Relaxed surfaces of AsPt6Te2Sb (P-6m2)

Miller indices refer to the conventional cell with roughly a = 4.0 Å, c = 14.1 Å. A slab's termination, or an adsorbate's site, needn't be the most stable one. Unless it was free, the lattice is the bulk crystal's, which may come from another functional.

A (10-11) slab (8 As, 48 Pt, 8 Sb and 16 Te atoms), relaxed in r2SCAN+D4 with the first 30 atoms held:
80
Lattice="7.9155 0 0 1.9789 14.7057 0 0 0 27.6125" pbc="T T F"
Pt 1.979 0.832 11.675
Pt 5.937 0.832 11.675
Pt 1.979 11.295 11.833
Pt 5.937 11.295 11.833
Te 3.958 8.361 12.304
Te 7.916 8.361 12.304
Pt 1.979 3.694 12.361
Pt 5.937 3.694 12.361
Pt 1.979 13.856 12.447
Pt 5.937 13.856 12.447
Pt 1.979 6.484 13.03
Pt 5.937 6.484 13.03
As 3.958 12.309 13.251
As 7.916 12.309 13.251
Pt 1.979 9.347 13.716
Pt 5.937 9.347 13.716
Sb 3.958 4.823 13.806
Sb 7.916 4.823 13.806
Te 1.979 1.552 14.197
Te 5.937 1.552 14.197
Pt 3.958 0.033 15.008
Pt 7.916 0.033 15.008
Pt 3.958 10.496 15.166
Pt 7.916 10.496 15.166
Te 1.979 7.562 15.637
Te 5.937 7.562 15.637
Pt 3.958 2.896 15.694
Pt 7.916 2.896 15.694
Pt 3.958 13.057 15.78
Pt 7.916 13.057 15.78
Sb 7.943 6.084 6.988
Te 1.999 3.596 7.342
Te 5.926 3.616 7.347
Pt 3.971 2.079 8.342
Pt 7.923 2.074 8.311
Te 1.98 9.369 8.756
Te 5.93 9.371 8.758
Pt 1.996 0.366 8.997
Pt 5.934 0.359 8.997
Pt 3.953 4.806 8.988
As 5.939 13.506 9.116
As 1.985 13.576 9.108
Pt 7.889 4.674 9.239
Pt 7.918 7.479 9.188
Pt 3.935 7.525 9.543
Sb 2.003 5.889 10.391
Sb 5.89 5.913 10.39
Pt 3.959 10.146 10.393
Pt 7.914 10.098 10.377
Pt 3.948 12.805 10.461
Pt 7.93 12.79 10.46
Te 3.961 2.506 10.874
Te 7.913 2.474 10.863
Pt 3.96 5.653 16.315
Pt 7.917 5.642 16.388
As 1.98 11.539 16.38
As 5.935 11.526 16.38
Pt 3.958 8.34 17.128
Pt 7.916 8.434 17.076
Sb 1.992 4.077 17.248
Sb 5.926 4.074 17.248
Te 3.954 0.817 17.537
Te 7.916 0.944 17.641
Pt 1.985 9.817 18.251
Pt 5.934 9.818 18.261
Pt 3.943 14.151 18.347
Pt 7.927 14.155 18.343
Pt 1.82 7.229 18.727
Pt 6.095 7.231 18.728
Pt 1.972 12.424 18.663
Pt 5.939 12.432 18.662
Pt 2.048 2.123 19.012
Pt 5.865 2.123 19.011
As 3.961 11.042 19.377
As 7.909 11.047 19.413
Pt 2.502 4.75 19.712
Pt 5.411 4.752 19.71
Te 7.915 5.986 20.161
Te 3.957 6.989 20.216
Sb 3.958 2.781 20.729

A (10-11) slab (4 As, 24 Pt, 4 Sb and 8 Te atoms), relaxed in r2SCAN+D4 with the first 18 atoms held:
40
Lattice="3.9578 0 0 1.9789 14.7057 0 0 0 28.5588" pbc="T T F"
As 1.979 13.108 11.419
Pt 3.958 10.146 11.884
Sb 1.979 5.622 11.975
Te 3.958 2.351 12.366
Pt 1.979 0.832 13.177
Pt 1.979 11.295 13.335
Te 3.958 8.361 13.806
Pt 1.979 3.694 13.863
Pt 1.979 13.856 13.948
Pt 1.979 6.484 14.531
As 3.958 12.309 14.753
Pt 1.979 9.347 15.217
Sb 3.958 4.823 15.308
Te 1.979 1.552 15.699
Pt 3.958 0.033 16.51
Pt 3.958 10.496 16.668
Te 1.979 7.562 17.139
Pt 3.958 2.896 17.196
Te 3.957 10.124 7.121
Pt 1.98 8.173 7.894
Te 1.979 2.337 8.342
Pt 1.98 4.892 8.517
Sb 3.958 6.573 8.492
Pt 1.978 10.955 8.7
Pt 3.958 1.705 9.88
Pt 3.957 12.139 10.097
Pt 3.958 4.57 10.501
Te 1.979 9.144 10.491
Pt 3.958 14.695 10.672
Pt 3.958 7.27 11.151
Pt 3.958 13.111 17.08
Pt 3.956 5.631 17.842
As 1.979 11.626 17.781
Pt 3.958 8.335 18.528
Sb 1.978 4.098 18.775
Te 3.956 0.936 19.222
Pt 1.979 9.831 19.505
Pt 3.956 14.079 19.552
Pt 1.977 12.434 20.07
As 3.959 10.713 20.713

A (10-12) slab (8 As, 48 Pt, 8 Sb and 16 Te atoms), relaxed in r2SCAN+D4 with the first 34 atoms held:
80
Lattice="7.9155 0 0 0 15.8588 0 0 0 26.6431" pbc="T T F"
Te 1.979 7.753 11.156
Te 5.937 7.753 11.156
Pt 0 10.721 11.312
Pt 3.958 10.721 11.312
Pt 0 5.766 11.471
Pt 3.958 5.766 11.471
Te 0 0.698 11.576
Te 3.958 0.698 11.576
Sb 1.979 3.979 11.881
Sb 5.937 3.979 11.881
Pt 1.979 14.902 12.049
Pt 5.937 14.902 12.049
Pt 0 13.095 12.45
Pt 3.958 13.095 12.45
Pt 0 8.42 12.743
Pt 3.958 8.42 12.743
As 1.979 11.414 12.911
As 5.937 11.414 12.911
Pt 1.979 1.697 13.322
Pt 5.937 1.697 13.322
Te 0 6.271 14.247
Te 3.958 6.271 14.247
Pt 1.979 9.239 14.403
Pt 5.937 9.239 14.403
Pt 1.979 4.284 14.562
Pt 5.937 4.284 14.562
Te 1.979 15.075 14.666
Te 5.937 15.075 14.666
Sb 0 2.497 14.972
Sb 3.958 2.497 14.972
Pt 0 13.42 15.14
Pt 3.958 13.42 15.14
Pt 1.979 11.614 15.541
Pt 5.937 11.614 15.541
Te 1.979 1.829 7.477
Te 3.963 9.433 7.933
Te 7.91 9.433 7.933
Te 5.937 2.339 8.236
Pt 1.979 4.306 8.219
Pt 5.937 7.468 8.34
Pt 1.979 7.338 8.469
Sb 4.048 5.762 8.638
Sb 7.825 5.762 8.638
Pt 0.089 0.957 9.017
Pt 3.869 0.957 9.017
As 3.979 13.418 9.034
As 7.894 13.418 9.034
Pt 1.979 14.959 9.335
Pt 5.937 15.002 9.335
Pt 1.979 9.871 9.647
Pt 5.937 9.908 9.658
Pt 4.101 3.506 10.011
Pt 7.772 3.506 10.011
Pt 1.979 12.465 10.23
Pt 5.937 12.479 10.24
Pt 1.979 6.875 15.824
As 3.972 10.007 15.822
As 7.901 10.007 15.822
Pt 5.937 6.965 15.904
Pt 0.581 0.468 16.736
Pt 3.376 0.468 16.736
Te 5.937 4.282 17.187
Pt 0.154 8.093 17.368
Pt 3.804 8.093 17.368
Pt 5.937 15.529 17.398
Te 0.282 13.754 17.786
Te 3.676 13.754 17.786
Te 1.979 5.195 17.913
Pt 0.14 2.918 17.963
Pt 3.817 2.918 17.963
Pt 4.523 10.586 18.121
Pt 7.35 10.586 18.121
Pt 5.937 12.762 18.099
Pt 1.979 11.657 18.181
Pt 4.427 5.73 18.598
Pt 7.446 5.73 18.598
As 5.937 7.801 18.592
As 1.979 9.278 18.639
Sb 1.979 1.261 18.897
Sb 5.937 1.65 18.955

A (0001) slab (2 As, 12 Pt, 2 Sb and 4 Te atoms), relaxed in r2SCAN+D4 with the first 8 atoms held:
20
Lattice="3.9578 0 0 0 6.855 0 0 0 26.925" pbc="T T F"
As 0 0 11.2
As 1.979 3.428 11.2
Pt 1.979 1.143 12.517
Pt 0 4.57 12.517
Pt 0 2.285 13.972
Pt 1.979 5.713 13.972
Te 0 0 15.26
Te 1.979 3.428 15.26
Te 3.951 0.001 7.218
Te 1.971 3.43 7.227
Pt 3.949 2.281 8.426
Pt 1.971 5.717 8.428
Pt 1.968 1.139 9.887
Pt 3.954 4.571 9.881
Pt 3.887 2.281 16.922
Pt 1.868 0.213 17.185
Sb 0.28 4.902 17.964
Sb 2.752 1.299 19.408
Pt 2.304 5.367 19.524
Pt 0.813 2.976 19.625

A (10-13) slab (8 As, 48 Pt, 8 Sb and 16 Te atoms), relaxed in r2SCAN+D4 with the first 26 atoms held:
80
Lattice="3.9578 0 0 0 35.2272 0 0 0 25.5015" pbc="T T F"
Pt 0 17.586 11.031
Pt 1.979 35.199 11.031
Pt 0 6.692 11.641
Pt 1.979 24.306 11.641
Te 0 14.907 11.92
Te 1.979 32.521 11.92
Pt 1.979 13.195 12.095
Pt 0 30.808 12.095
Pt 0 11.346 12.173
Pt 1.979 28.959 12.173
As 1.979 9.61 12.332
As 0 27.224 12.332
Pt 1.979 2.301 12.706
Te 0 4.312 12.745
Pt 0 19.915 12.706
Te 1.979 21.926 12.745
Sb 0 0.47 12.796
Sb 1.979 18.083 12.796
Pt 1.979 7.207 13.419
Pt 0 24.821 13.419
Pt 1.979 15.585 13.814
Pt 0 33.198 13.814
Pt 1.979 4.691 14.424
Pt 0 22.305 14.424
Te 1.979 12.906 14.702
Te 0 30.52 14.702
Sb 0 4.073 7.022
Te 0 7.819 6.995
Pt 1.979 5.799 7.324
Te 0 34.371 7.958
Te 1.979 16.376 8.07
Pt 0 1.708 8.451
Pt 1.979 8.27 8.722
As 1.979 29.867 8.936
Pt 0 26.31 9.139
Pt 1.979 10.743 9.282
Pt 1.979 18.607 9.334
Pt 1.979 33.281 9.252
Pt 1.979 13.483 9.437
Pt 0 15.332 9.35
Pt 0 31.439 9.417
Te 0 23.863 9.745
Pt 0 4.223 9.759
As 0 11.977 9.759
Sb 1.979 2.391 9.984
Te 1.979 6.069 10.008
Sb 0 20.191 9.972
Pt 1.979 21.914 9.951
Pt 0 28.824 9.98
Pt 0 9.109 10.549
Pt 1.979 26.764 10.773
As 0 7.977 14.702
Pt 1.979 9.563 14.793
Pt 0 27.072 14.793
As 1.979 25.384 14.874
Pt 1.979 28.832 14.869
Pt 0 11.382 15.168
Te 1.979 1.92 15.532
Te 0 19.819 15.49
Pt 0 0.112 15.551
Sb 0 15.766 15.644
Pt 1.979 17.582 15.666
Pt 0 3.55 15.927
Sb 1.979 33.581 15.855
Pt 0 6.119 16.211
Pt 1.979 22.726 16.243
Pt 1.979 31.122 16.449
Pt 1.979 20.145 17.011
Pt 0 8.666 17.152
Pt 1.979 10.858 17.173
Pt 1.979 25.213 17.254
Pt 0 27.02 17.449
As 0 23.57 17.502
As 1.979 7.051 17.579
Pt 0 13.037 17.617
Te 1.979 28.645 17.613
Pt 0 15.824 18.212
Te 1.979 17.69 18.378
Te 0 10.684 18.866
Sb 1.979 14.159 19.011
